Relaxed structures from a DFT study of an adlayer of CH3C on Ir(211)

They can include metastable forms and reference structures, such as a clean host or a free molecule. Learned potentials proposed many of the starting structures, and made any amorphous part.

A slab (C2H3Ir72), relaxed in rev-vdW-DF2 with the first 36 atoms held:
77
Lattice="10.5678 0 0 -2.1136 10.3543 0 0 0 25" pbc="T T F"
Ir 9.511 0.863 6
Ir 7.397 2.589 6
Ir 5.284 4.314 6
Ir 3.17 6.04 6
Ir 1.057 7.766 6
Ir -1.057 9.492 6
Ir 3.523 0 6.788
Ir 1.409 1.726 6.788
Ir -0.705 3.451 6.788
Ir 7.75 5.177 6.788
Ir 5.636 6.903 6.788
Ir 3.523 8.629 6.788
Ir 5.988 0.863 7.575
Ir 3.875 2.589 7.575
Ir 1.761 4.314 7.575
Ir -0.352 6.04 7.575
Ir 8.102 7.766 7.575
Ir 5.988 9.492 7.575
Ir 0 0 8.363
Ir 8.454 1.726 8.363
Ir 6.341 3.451 8.363
Ir 4.227 5.177 8.363
Ir 2.114 6.903 8.363
Ir 0 8.629 8.363
Ir 2.466 0.863 9.151
Ir 0.352 2.589 9.151
Ir 8.806 4.314 9.151
Ir 6.693 6.04 9.151
Ir 4.579 7.766 9.151
Ir 2.466 9.492 9.151
Ir 7.045 0 9.938
Ir 4.932 1.726 9.938
Ir 2.818 3.451 9.938
Ir 0.705 5.177 9.938
Ir -1.409 6.903 9.938
Ir 7.045 8.629 9.938
Ir 9.496 0.843 10.721
Ir 7.384 2.572 10.72
Ir 5.267 4.295 10.721
Ir 3.153 6.025 10.719
Ir 1.046 7.753 10.719
Ir -1.068 9.472 10.719
Ir 1.388 1.698 11.448
Ir 5.614 6.877 11.448
Ir 9.846 3.433 11.466
Ir 7.735 5.156 11.466
Ir 3.503 8.606 11.457
Ir 1.39 10.331 11.457
Ir 1.748 4.316 12.247
Ir -0.34 6.055 12.248
Ir 8.106 7.753 12.247
Ir 5.991 0.866 12.256
Ir 3.879 2.594 12.255
Ir 5.993 9.497 12.255
Ir 4.217 5.174 13.139
Ir 2.106 6.905 13.147
Ir 0.004 8.622 13.147
Ir 8.454 10.344 13.139
Ir 8.457 1.729 13.16
Ir 6.343 3.454 13.16
Ir 2.459 0.855 13.781
Ir 0.361 2.528 13.766
Ir 8.755 4.252 13.844
Ir 6.632 6.036 13.766
Ir 4.574 7.758 13.781
Ir 2.461 9.485 13.784
Ir 4.873 1.658 14.499
Ir 2.751 3.39 14.498
Ir 6.998 8.551 14.498
Ir 4.877 10.283 14.499
Ir 0.706 5.097 14.559
Ir 9.08 6.888 14.559
C 9.506 5.171 15.521
C 9.191 4.786 16.93
H 9.51 3.75 17.128
H 8.107 4.861 17.118
H -0.856 5.452 17.637

A slab (C2H3Ir72), relaxed in rev-vdW-DF2 with the first 36 atoms held:
77
Lattice="10.5678 0 0 -2.1136 10.3543 0 0 0 25" pbc="T T F"
Ir 9.511 0.863 6
Ir 7.397 2.589 6
Ir 5.284 4.314 6
Ir 3.17 6.04 6
Ir 1.057 7.766 6
Ir -1.057 9.492 6
Ir 3.523 0 6.788
Ir 1.409 1.726 6.788
Ir -0.705 3.451 6.788
Ir 7.75 5.177 6.788
Ir 5.636 6.903 6.788
Ir 3.523 8.629 6.788
Ir 5.988 0.863 7.575
Ir 3.875 2.589 7.575
Ir 1.761 4.314 7.575
Ir -0.352 6.04 7.575
Ir 8.102 7.766 7.575
Ir 5.988 9.492 7.575
Ir 0 0 8.363
Ir 8.454 1.726 8.363
Ir 6.341 3.451 8.363
Ir 4.227 5.177 8.363
Ir 2.114 6.903 8.363
Ir 0 8.629 8.363
Ir 2.466 0.863 9.151
Ir 0.352 2.589 9.151
Ir 8.806 4.314 9.151
Ir 6.693 6.04 9.151
Ir 4.579 7.766 9.151
Ir 2.466 9.492 9.151
Ir 7.045 0 9.938
Ir 4.932 1.726 9.938
Ir 2.818 3.451 9.938
Ir 0.705 5.177 9.938
Ir -1.409 6.903 9.938
Ir 7.045 8.629 9.938
Ir 9.496 0.843 10.722
Ir 7.385 2.573 10.72
Ir 5.267 4.296 10.722
Ir 3.153 6.025 10.719
Ir 1.046 7.753 10.719
Ir -1.068 9.472 10.719
Ir 1.388 1.698 11.448
Ir 5.614 6.877 11.448
Ir 9.846 3.433 11.466
Ir 7.735 5.157 11.467
Ir 3.503 8.606 11.457
Ir 1.391 10.331 11.457
Ir 1.749 4.316 12.247
Ir -0.339 6.056 12.248
Ir 8.107 7.754 12.246
Ir 5.991 0.866 12.256
Ir 3.88 2.595 12.256
Ir 5.993 9.497 12.255
Ir 4.217 5.175 13.139
Ir 2.106 6.905 13.147
Ir 0.004 8.622 13.147
Ir 8.454 10.344 13.139
Ir 8.457 1.729 13.16
Ir 6.343 3.454 13.16
Ir 2.459 0.856 13.781
Ir 0.361 2.529 13.766
Ir 8.755 4.252 13.844
Ir 6.632 6.037 13.766
Ir 4.574 7.758 13.781
Ir 2.461 9.485 13.784
Ir 4.873 1.658 14.5
Ir 2.751 3.39 14.499
Ir 6.998 8.551 14.499
Ir 4.877 10.284 14.5
Ir 0.706 5.097 14.559
Ir 9.08 6.888 14.558
C 9.505 5.171 15.521
C 9.189 4.788 16.93
H 9.488 3.745 17.124
H 8.108 4.881 17.122
H -0.842 5.442 17.635

A slab (C2H3Ir72), relaxed in rev-vdW-DF2 with the first 36 atoms held:
77
Lattice="10.5678 0 0 -2.1136 10.3543 0 0 0 25" pbc="T T F"
Ir 9.511 0.863 6
Ir 7.397 2.589 6
Ir 5.284 4.314 6
Ir 3.17 6.04 6
Ir 1.057 7.766 6
Ir -1.057 9.492 6
Ir 3.523 0 6.788
Ir 1.409 1.726 6.788
Ir -0.705 3.451 6.788
Ir 7.75 5.177 6.788
Ir 5.636 6.903 6.788
Ir 3.523 8.629 6.788
Ir 5.988 0.863 7.575
Ir 3.875 2.589 7.575
Ir 1.761 4.314 7.575
Ir -0.352 6.04 7.575
Ir 8.102 7.766 7.575
Ir 5.988 9.492 7.575
Ir 0 0 8.363
Ir 8.454 1.726 8.363
Ir 6.341 3.451 8.363
Ir 4.227 5.177 8.363
Ir 2.114 6.903 8.363
Ir 0 8.629 8.363
Ir 2.466 0.863 9.151
Ir 0.352 2.589 9.151
Ir 8.806 4.314 9.151
Ir 6.693 6.04 9.151
Ir 4.579 7.766 9.151
Ir 2.466 9.492 9.151
Ir 7.045 0 9.938
Ir 4.932 1.726 9.938
Ir 2.818 3.451 9.938
Ir 0.705 5.177 9.938
Ir -1.409 6.903 9.938
Ir 7.045 8.629 9.938
Ir 9.495 0.844 10.718
Ir 7.386 2.57 10.715
Ir 5.269 4.295 10.721
Ir 3.155 6.025 10.715
Ir 1.041 7.746 10.718
Ir -1.073 9.472 10.72
Ir 1.388 1.704 11.458
Ir 9.846 3.424 11.458
Ir 7.729 5.147 11.463
Ir 5.611 6.877 11.463
Ir 3.499 8.606 11.457
Ir 1.392 10.33 11.458
Ir 5.994 0.874 12.253
Ir 3.876 2.591 12.254
Ir 1.771 4.322 12.253
Ir -0.344 6.044 12.26
Ir 8.106 7.771 12.256
Ir 5.99 9.501 12.26
Ir 8.449 1.724 13.137
Ir 6.346 3.449 13.126
Ir 4.223 5.182 13.126
Ir 2.112 6.898 13.137
Ir -0.001 0.003 13.157
Ir 0.004 8.629 13.157
Ir 2.434 0.824 13.759
Ir 0.341 2.575 13.778
Ir 8.802 4.304 13.783
Ir 6.689 6.035 13.782
Ir 4.57 7.759 13.783
Ir 2.455 9.477 13.778
Ir 0.659 5.093 14.5
Ir 9.106 6.829 14.501
Ir 6.983 8.562 14.501
Ir 4.858 10.292 14.5
Ir 4.885 1.684 14.593
Ir 2.787 3.397 14.593
C 4.126 2.896 15.89
H 5.159 4.216 17.151
C 4.49 3.341 17.25
H 5.033 2.561 17.805
H 3.605 3.659 17.824

A slab (C2H3Ir72), relaxed in rev-vdW-DF2 with the first 36 atoms held:
77
Lattice="10.5678 0 0 -2.1136 10.3543 0 0 0 25" pbc="T T F"
Ir 9.511 0.863 6
Ir 7.397 2.589 6
Ir 5.284 4.314 6
Ir 3.17 6.04 6
Ir 1.057 7.766 6
Ir -1.057 9.492 6
Ir 3.523 0 6.788
Ir 1.409 1.726 6.788
Ir -0.705 3.451 6.788
Ir 7.75 5.177 6.788
Ir 5.636 6.903 6.788
Ir 3.523 8.629 6.788
Ir 5.988 0.863 7.575
Ir 3.875 2.589 7.575
Ir 1.761 4.314 7.575
Ir -0.352 6.04 7.575
Ir 8.102 7.766 7.575
Ir 5.988 9.492 7.575
Ir 0 0 8.363
Ir 8.454 1.726 8.363
Ir 6.341 3.451 8.363
Ir 4.227 5.177 8.363
Ir 2.114 6.903 8.363
Ir 0 8.629 8.363
Ir 2.466 0.863 9.151
Ir 0.352 2.589 9.151
Ir 8.806 4.314 9.151
Ir 6.693 6.04 9.151
Ir 4.579 7.766 9.151
Ir 2.466 9.492 9.151
Ir 7.045 0 9.938
Ir 4.932 1.726 9.938
Ir 2.818 3.451 9.938
Ir 0.705 5.177 9.938
Ir -1.409 6.903 9.938
Ir 7.045 8.629 9.938
Ir 9.499 0.845 10.715
Ir 7.382 2.57 10.722
Ir 5.269 4.299 10.715
Ir 3.155 6.02 10.718
Ir 1.041 7.746 10.721
Ir -1.073 9.472 10.718
Ir 1.392 1.698 11.458
Ir 9.843 3.421 11.463
Ir 7.724 5.151 11.463
Ir 5.613 6.88 11.458
Ir 3.506 8.604 11.458
Ir 1.388 10.333 11.458
Ir 5.99 0.865 12.255
Ir 3.884 2.597 12.251
Ir 1.77 4.318 12.26
Ir -0.348 6.045 12.257
Ir 8.104 7.775 12.26
Ir 5.995 9.502 12.251
Ir 8.46 1.722 13.128
Ir 6.336 3.456 13.128
Ir 4.227 5.173 13.138
Ir 8.451 10.353 13.138
Ir 2.117 6.902 13.156
Ir -0.002 8.632 13.155
Ir 2.457 0.85 13.778
Ir 0.348 2.579 13.783
Ir 8.803 4.31 13.783
Ir 6.684 6.034 13.783
Ir 4.569 7.755 13.778
Ir 2.432 9.45 13.759
Ir 2.773 3.368 14.5
Ir 0.652 5.103 14.501
Ir 9.097 6.837 14.501
Ir 6.972 8.568 14.5
Ir 4.899 1.668 14.595
Ir 4.882 10.311 14.595
C 6.188 1.107 15.917
C 6.483 1.468 17.319
H 7.153 2.347 17.308
H 7.002 0.655 17.85
H 5.571 1.748 17.867

A slab (C2H3Ir72), relaxed in rev-vdW-DF2 with the first 36 atoms held:
77
Lattice="10.5678 0 0 -2.1136 10.3543 0 0 0 25" pbc="T T F"
Ir 9.511 0.863 6
Ir 7.397 2.589 6
Ir 5.284 4.314 6
Ir 3.17 6.04 6
Ir 1.057 7.766 6
Ir -1.057 9.492 6
Ir 3.523 0 6.788
Ir 1.409 1.726 6.788
Ir -0.705 3.451 6.788
Ir 7.75 5.177 6.788
Ir 5.636 6.903 6.788
Ir 3.523 8.629 6.788
Ir 5.988 0.863 7.575
Ir 3.875 2.589 7.575
Ir 1.761 4.314 7.575
Ir -0.352 6.04 7.575
Ir 8.102 7.766 7.575
Ir 5.988 9.492 7.575
Ir 0 0 8.363
Ir 8.454 1.726 8.363
Ir 6.341 3.451 8.363
Ir 4.227 5.177 8.363
Ir 2.114 6.903 8.363
Ir 0 8.629 8.363
Ir 2.466 0.863 9.151
Ir 0.352 2.589 9.151
Ir 8.806 4.314 9.151
Ir 6.693 6.04 9.151
Ir 4.579 7.766 9.151
Ir 2.466 9.492 9.151
Ir 7.045 0 9.938
Ir 4.932 1.726 9.938
Ir 2.818 3.451 9.938
Ir 0.705 5.177 9.938
Ir -1.409 6.903 9.938
Ir 7.045 8.629 9.938
Ir 9.499 0.842 10.712
Ir 7.385 2.573 10.721
Ir 5.271 4.299 10.72
Ir 3.152 6.024 10.712
Ir 1.048 7.754 10.712
Ir -1.066 9.48 10.712
Ir 1.387 1.701 11.457
Ir 9.831 3.425 11.459
Ir 7.736 5.16 11.452
Ir 5.616 6.865 11.459
Ir 3.503 8.603 11.457
Ir 1.387 10.327 11.453
Ir 1.767 4.319 12.249
Ir -0.356 6.053 12.245
Ir 8.115 7.765 12.245
Ir 5.992 9.498 12.249
Ir 5.991 0.875 12.263
Ir 3.887 2.594 12.263
Ir 8.469 1.691 13.119
Ir 4.19 5.185 13.119
Ir 6.317 3.422 13.191
Ir 2.108 6.902 13.157
Ir -0.004 8.624 13.159
Ir 8.454 10.349 13.157
Ir 2.444 0.841 13.774
Ir 0.335 2.576 13.782
Ir 4.571 7.747 13.782
Ir 2.449 9.466 13.774
Ir 8.841 4.293 13.88
Ir 6.664 6.07 13.881
Ir 4.842 1.616 14.52
Ir 2.754 3.367 14.501
Ir 0.666 5.111 14.496
Ir 9.148 6.89 14.51
Ir 6.988 8.578 14.496
Ir 4.862 10.275 14.501
C 7.062 4.334 14.846
C 6.808 4.026 16.28
H 7.112 2.989 16.502
H 5.732 4.135 16.504
H 7.376 4.71 16.932

A slab (C6H9Ir72), relaxed in rev-vdW-DF2 with the first 36 atoms held:
87
Lattice="10.5678 0 0 -2.1136 10.3543 0 0 0 25" pbc="T T F"
Ir 9.511 0.863 6
Ir 7.397 2.589 6
Ir 5.284 4.314 6
Ir 3.17 6.04 6
Ir 1.057 7.766 6
Ir -1.057 9.492 6
Ir 3.523 0 6.788
Ir 1.409 1.726 6.788
Ir -0.705 3.451 6.788
Ir 7.75 5.177 6.788
Ir 5.636 6.903 6.788
Ir 3.523 8.629 6.788
Ir 5.988 0.863 7.575
Ir 3.875 2.589 7.575
Ir 1.761 4.314 7.575
Ir -0.352 6.04 7.575
Ir 8.102 7.766 7.575
Ir 5.988 9.492 7.575
Ir 0 0 8.363
Ir 8.454 1.726 8.363
Ir 6.341 3.451 8.363
Ir 4.227 5.177 8.363
Ir 2.114 6.903 8.363
Ir 0 8.629 8.363
Ir 2.466 0.863 9.151
Ir 0.352 2.589 9.151
Ir 8.806 4.314 9.151
Ir 6.693 6.04 9.151
Ir 4.579 7.766 9.151
Ir 2.466 9.492 9.151
Ir 7.045 0 9.938
Ir 4.932 1.726 9.938
Ir 2.818 3.451 9.938
Ir 0.705 5.177 9.938
Ir -1.409 6.903 9.938
Ir 7.045 8.629 9.938
Ir 9.498 0.847 10.721
Ir 7.384 2.572 10.719
Ir 5.271 4.299 10.721
Ir 3.157 6.024 10.719
Ir 1.044 7.75 10.721
Ir -1.07 9.475 10.719
Ir 1.398 1.708 11.462
Ir 9.849 3.437 11.462
Ir 7.739 5.16 11.462
Ir 5.621 6.888 11.462
Ir 3.511 8.611 11.462
Ir 1.394 10.34 11.462
Ir 5.97 0.841 12.248
Ir 1.743 4.292 12.248
Ir 8.084 7.744 12.248
Ir 3.887 2.603 12.252
Ir -0.341 6.055 12.252
Ir 6 9.506 12.252
Ir 10.566 0 13.142
Ir 8.454 1.724 13.142
Ir 6.339 3.451 13.142
Ir 4.227 5.175 13.142
Ir 2.112 6.903 13.142
Ir 0 8.627 13.142
Ir 2.418 0.804 13.848
Ir 0.323 2.553 13.761
Ir 8.759 4.256 13.848
Ir 6.664 6.004 13.761
Ir 4.532 7.707 13.848
Ir 2.437 9.456 13.761
Ir 4.944 1.657 14.562
Ir 2.748 3.45 14.562
Ir 0.717 5.108 14.562
Ir 9.088 6.902 14.562
Ir 7.058 8.56 14.562
Ir 4.862 10.353 14.562
C 3.176 1.733 15.526
C -1.051 5.185 15.526
C 5.29 8.636 15.526
C 2.849 1.331 16.928
C 9.189 4.783 16.928
C 4.961 8.233 16.928
H 3.143 0.284 17.108
H 1.766 1.425 17.115
H 9.493 3.739 17.112
H 8.105 4.867 17.111
H 5.258 7.187 17.108
H 3.879 8.326 17.113
H 3.384 1.972 17.647
H -0.852 5.431 17.647
H 5.495 8.876 17.647

A slab (C6H9Ir72), relaxed in rev-vdW-DF2 with the first 36 atoms held:
87
Lattice="10.5678 0 0 -2.1136 10.3543 0 0 0 25" pbc="T T F"
Ir 9.511 0.863 6
Ir 7.397 2.589 6
Ir 5.284 4.314 6
Ir 3.17 6.04 6
Ir 1.057 7.766 6
Ir -1.057 9.492 6
Ir 3.523 0 6.788
Ir 1.409 1.726 6.788
Ir -0.705 3.451 6.788
Ir 7.75 5.177 6.788
Ir 5.636 6.903 6.788
Ir 3.523 8.629 6.788
Ir 5.988 0.863 7.575
Ir 3.875 2.589 7.575
Ir 1.761 4.314 7.575
Ir -0.352 6.04 7.575
Ir 8.102 7.766 7.575
Ir 5.988 9.492 7.575
Ir 0 0 8.363
Ir 8.454 1.726 8.363
Ir 6.341 3.451 8.363
Ir 4.227 5.177 8.363
Ir 2.114 6.903 8.363
Ir 0 8.629 8.363
Ir 2.466 0.863 9.151
Ir 0.352 2.589 9.151
Ir 8.806 4.314 9.151
Ir 6.693 6.04 9.151
Ir 4.579 7.766 9.151
Ir 2.466 9.492 9.151
Ir 7.045 0 9.938
Ir 4.932 1.726 9.938
Ir 2.818 3.451 9.938
Ir 0.705 5.177 9.938
Ir -1.409 6.903 9.938
Ir 7.045 8.629 9.938
Ir 9.496 0.85 10.711
Ir 7.387 2.569 10.719
Ir 5.267 4.293 10.721
Ir 3.153 6.026 10.719
Ir 1.047 7.748 10.711
Ir -1.073 9.472 10.712
Ir 1.388 1.702 11.459
Ir 9.848 3.442 11.471
Ir 7.741 5.164 11.461
Ir 5.625 6.892 11.461
Ir 3.517 8.611 11.471
Ir 1.39 10.329 11.459
Ir 5.995 0.853 12.252
Ir 3.881 2.596 12.255
Ir 1.75 4.319 12.252
Ir -0.342 6.059 12.266
Ir 8.09 7.751 12.269
Ir 6.005 9.505 12.266
Ir -0.002 0.01 13.096
Ir 8.463 1.71 13.139
Ir 2.096 6.908 13.139
Ir 0.01 8.629 13.096
Ir 6.35 3.451 13.155
Ir 4.225 5.186 13.155
Ir 2.476 0.875 13.791
Ir 0.368 2.544 13.774
Ir 8.752 4.241 13.839
Ir 6.65 5.987 13.751
Ir 4.519 7.697 13.839
Ir 2.419 9.498 13.774
Ir 4.894 1.657 14.501
Ir 2.758 3.401 14.501
Ir 0.7 5.102 14.562
Ir 4.859 10.335 14.562
Ir 9.131 6.932 14.653
Ir 7.079 8.607 14.653
C -1.052 5.15 15.529
C 5.256 8.628 15.529
C 8.599 8.375 15.813
H -0.697 9.911 16.459
C 9.182 4.695 16.915
C 4.877 8.21 16.915
C -1.346 9.137 16.913
H 9.428 3.628 17.042
H 3.783 8.24 17.043
H 8.107 4.83 17.115
H 5.222 7.182 17.115
H -0.711 8.496 17.545
H 8.469 9.651 17.531
H -0.816 5.277 17.658
H 5.335 8.884 17.658

A slab (C6H9Ir72), relaxed in rev-vdW-DF2 with the first 36 atoms held:
87
Lattice="10.5678 0 0 -2.1136 10.3543 0 0 0 25" pbc="T T F"
Ir 9.511 0.863 6
Ir 7.397 2.589 6
Ir 5.284 4.314 6
Ir 3.17 6.04 6
Ir 1.057 7.766 6
Ir -1.057 9.492 6
Ir 3.523 0 6.788
Ir 1.409 1.726 6.788
Ir -0.705 3.451 6.788
Ir 7.75 5.177 6.788
Ir 5.636 6.903 6.788
Ir 3.523 8.629 6.788
Ir 5.988 0.863 7.575
Ir 3.875 2.589 7.575
Ir 1.761 4.314 7.575
Ir -0.352 6.04 7.575
Ir 8.102 7.766 7.575
Ir 5.988 9.492 7.575
Ir 0 0 8.363
Ir 8.454 1.726 8.363
Ir 6.341 3.451 8.363
Ir 4.227 5.177 8.363
Ir 2.114 6.903 8.363
Ir 0 8.629 8.363
Ir 2.466 0.863 9.151
Ir 0.352 2.589 9.151
Ir 8.806 4.314 9.151
Ir 6.693 6.04 9.151
Ir 4.579 7.766 9.151
Ir 2.466 9.492 9.151
Ir 7.045 0 9.938
Ir 4.932 1.726 9.938
Ir 2.818 3.451 9.938
Ir 0.705 5.177 9.938
Ir -1.409 6.903 9.938
Ir 7.045 8.629 9.938
Ir 9.496 0.85 10.715
Ir 7.383 2.571 10.717
Ir 5.271 4.298 10.718
Ir 3.158 6.02 10.717
Ir 1.044 7.747 10.718
Ir -1.074 9.476 10.721
Ir 1.396 1.711 11.475
Ir 9.843 3.433 11.454
Ir 7.737 5.158 11.457
Ir 5.627 6.895 11.47
Ir 3.511 8.605 11.463
Ir 1.393 10.334 11.469
Ir 3.888 2.602 12.249
Ir 5.977 0.842 12.25
Ir 1.762 4.305 12.252
Ir -0.343 6.052 12.258
Ir 8.09 7.763 12.263
Ir 6.005 9.506 12.259
Ir -0.004 0.018 13.132
Ir 8.454 1.716 13.119
Ir 6.34 3.445 13.134
Ir 2.112 6.898 13.137
Ir 0.001 8.631 13.127
Ir 4.234 5.181 13.156
Ir 0.303 2.596 13.776
Ir 8.806 4.313 13.787
Ir 6.683 5.968 13.76
Ir 4.536 7.707 13.844
Ir 2.438 9.452 13.76
Ir 2.424 0.81 13.853
Ir 0.658 5.112 14.502
Ir 4.956 1.655 14.564
Ir 2.744 3.446 14.564
Ir 9.119 6.862 14.592
Ir 4.869 10.343 14.559
Ir 7.073 8.583 14.655
C 3.185 1.732 15.525
C 5.252 8.64 15.544
C 8.394 8.021 15.948
C 2.878 1.361 16.942
C 4.854 8.225 16.923
H 3.757 8.243 17.031
H 3.177 0.319 17.141
H 1.799 1.467 17.144
H 5.206 7.202 17.137
C 8.765 8.383 17.332
H -1.278 9.354 17.302
H 3.425 2.016 17.639
H 5.287 8.91 17.671
H -1.132 7.642 17.792
H 7.87 8.514 17.962

A slab (C6H9Ir72), relaxed in rev-vdW-DF2 with the first 36 atoms held:
87
Lattice="10.5678 0 0 -2.1136 10.3543 0 0 0 25" pbc="T T F"
Ir 9.511 0.863 6
Ir 7.397 2.589 6
Ir 5.284 4.314 6
Ir 3.17 6.04 6
Ir 1.057 7.766 6
Ir -1.057 9.492 6
Ir 3.523 0 6.788
Ir 1.409 1.726 6.788
Ir -0.705 3.451 6.788
Ir 7.75 5.177 6.788
Ir 5.636 6.903 6.788
Ir 3.523 8.629 6.788
Ir 5.988 0.863 7.575
Ir 3.875 2.589 7.575
Ir 1.761 4.314 7.575
Ir -0.352 6.04 7.575
Ir 8.102 7.766 7.575
Ir 5.988 9.492 7.575
Ir 0 0 8.363
Ir 8.454 1.726 8.363
Ir 6.341 3.451 8.363
Ir 4.227 5.177 8.363
Ir 2.114 6.903 8.363
Ir 0 8.629 8.363
Ir 2.466 0.863 9.151
Ir 0.352 2.589 9.151
Ir 8.806 4.314 9.151
Ir 6.693 6.04 9.151
Ir 4.579 7.766 9.151
Ir 2.466 9.492 9.151
Ir 7.045 0 9.938
Ir 4.932 1.726 9.938
Ir 2.818 3.451 9.938
Ir 0.705 5.177 9.938
Ir -1.409 6.903 9.938
Ir 7.045 8.629 9.938
Ir 9.498 0.848 10.719
Ir 7.382 2.57 10.719
Ir 5.271 4.299 10.719
Ir 3.163 6.022 10.713
Ir 1.04 7.746 10.72
Ir -1.073 9.48 10.713
Ir 1.396 1.714 11.471
Ir 9.85 3.432 11.453
Ir 7.733 5.16 11.453
Ir 5.627 6.888 11.471
Ir 3.51 8.604 11.469
Ir 1.387 10.337 11.469
Ir 5.971 0.841 12.245
Ir 3.885 2.606 12.253
Ir 1.765 4.307 12.252
Ir -0.351 6.042 12.258
Ir 8.094 7.767 12.252
Ir 6.003 9.505 12.253
Ir 8.455 1.724 13.141
Ir 6.339 3.452 13.141
Ir 4.226 5.172 13.147
Ir 2.125 6.899 13.117
Ir -0.006 8.639 13.117
Ir 8.449 10.352 13.147
Ir 0.303 2.587 13.769
Ir 8.783 4.285 13.763
Ir 6.702 5.991 13.769
Ir 2.437 9.457 13.761
Ir 2.414 0.809 13.85
Ir 4.537 7.704 13.85
Ir 4.943 1.661 14.561
Ir 2.73 3.451 14.569
Ir 0.683 5.149 14.595
Ir 9.136 6.876 14.596
Ir 7.063 8.543 14.569
Ir 4.866 10.353 14.561
C 3.173 1.735 15.524
C 5.292 8.633 15.524
C 0.008 6.48 15.821
H 1.188 7.916 16.783
C 2.85 1.35 16.933
C 4.979 8.239 16.933
H 3.172 0.314 17.133
H 1.766 1.42 17.114
C 0.509 7.091 17.072
H 5.266 7.191 17.114
H 3.9 8.345 17.132
H 3.368 2.016 17.642
H 5.527 8.88 17.643
H 1.085 6.374 17.676
H -0.307 7.521 17.674

A slab (C8H12Ir72), relaxed in rev-vdW-DF2 with the first 36 atoms held:
92
Lattice="10.5678 0 0 -2.1136 10.3543 0 0 0 25" pbc="T T F"
Ir 9.511 0.863 6
Ir 7.397 2.589 6
Ir 5.284 4.314 6
Ir 3.17 6.04 6
Ir 1.057 7.766 6
Ir -1.057 9.492 6
Ir 3.523 0 6.788
Ir 1.409 1.726 6.788
Ir -0.705 3.451 6.788
Ir 7.75 5.177 6.788
Ir 5.636 6.903 6.788
Ir 3.523 8.629 6.788
Ir 5.988 0.863 7.575
Ir 3.875 2.589 7.575
Ir 1.761 4.314 7.575
Ir -0.352 6.04 7.575
Ir 8.102 7.766 7.575
Ir 5.988 9.492 7.575
Ir 0 0 8.363
Ir 8.454 1.726 8.363
Ir 6.341 3.451 8.363
Ir 4.227 5.177 8.363
Ir 2.114 6.903 8.363
Ir 0 8.629 8.363
Ir 2.466 0.863 9.151
Ir 0.352 2.589 9.151
Ir 8.806 4.314 9.151
Ir 6.693 6.04 9.151
Ir 4.579 7.766 9.151
Ir 2.466 9.492 9.151
Ir 7.045 0 9.938
Ir 4.932 1.726 9.938
Ir 2.818 3.451 9.938
Ir 0.705 5.177 9.938
Ir -1.409 6.903 9.938
Ir 7.045 8.629 9.938
Ir 9.497 0.846 10.718
Ir 7.384 2.572 10.717
Ir 5.273 4.298 10.715
Ir 3.155 6.021 10.719
Ir 1.043 7.752 10.715
Ir -1.07 9.475 10.717
Ir 1.403 1.717 11.464
Ir 9.856 3.444 11.464
Ir 7.742 5.158 11.464
Ir 5.622 6.888 11.469
Ir 3.51 8.611 11.469
Ir 1.392 10.343 11.464
Ir 5.969 0.846 12.249
Ir 8.089 7.744 12.25
Ir 6 9.505 12.249
Ir 3.887 2.607 12.263
Ir 1.747 4.297 12.277
Ir -0.337 6.056 12.263
Ir 0.005 0.001 13.144
Ir 8.454 1.73 13.144
Ir 6.328 3.453 13.127
Ir 4.237 5.18 13.117
Ir 2.114 6.914 13.117
Ir 0.004 8.617 13.127
Ir 2.417 0.8 13.844
Ir 0.309 2.535 13.755
Ir 8.754 4.253 13.843
Ir 6.668 6.009 13.763
Ir 2.44 9.461 13.763
Ir 4.542 7.721 13.864
Ir 6.979 0.01 14.563
Ir 4.94 1.66 14.562
Ir 9.092 6.898 14.562
Ir 7.069 8.566 14.563
Ir 2.786 3.47 14.653
Ir 0.729 5.149 14.652
C 3.192 1.694 15.54
C 9.475 5.192 15.54
C 5.307 8.656 15.535
C 2.089 4.716 15.947
C 2.859 1.218 16.918
C 9.075 4.769 16.918
H 3.106 0.15 17.03
H 7.98 4.801 17.03
C 5.019 8.303 16.961
H 1.782 1.348 17.121
H 9.415 3.739 17.119
H 3.192 6.079 17.086
H 5.331 7.268 17.175
H 3.942 8.406 17.176
C 2.508 5.231 17.265
H 5.57 8.975 17.64
H 3.43 1.788 17.671
H -1.046 5.44 17.671
H 3.059 4.475 17.847
H 1.655 5.608 17.85
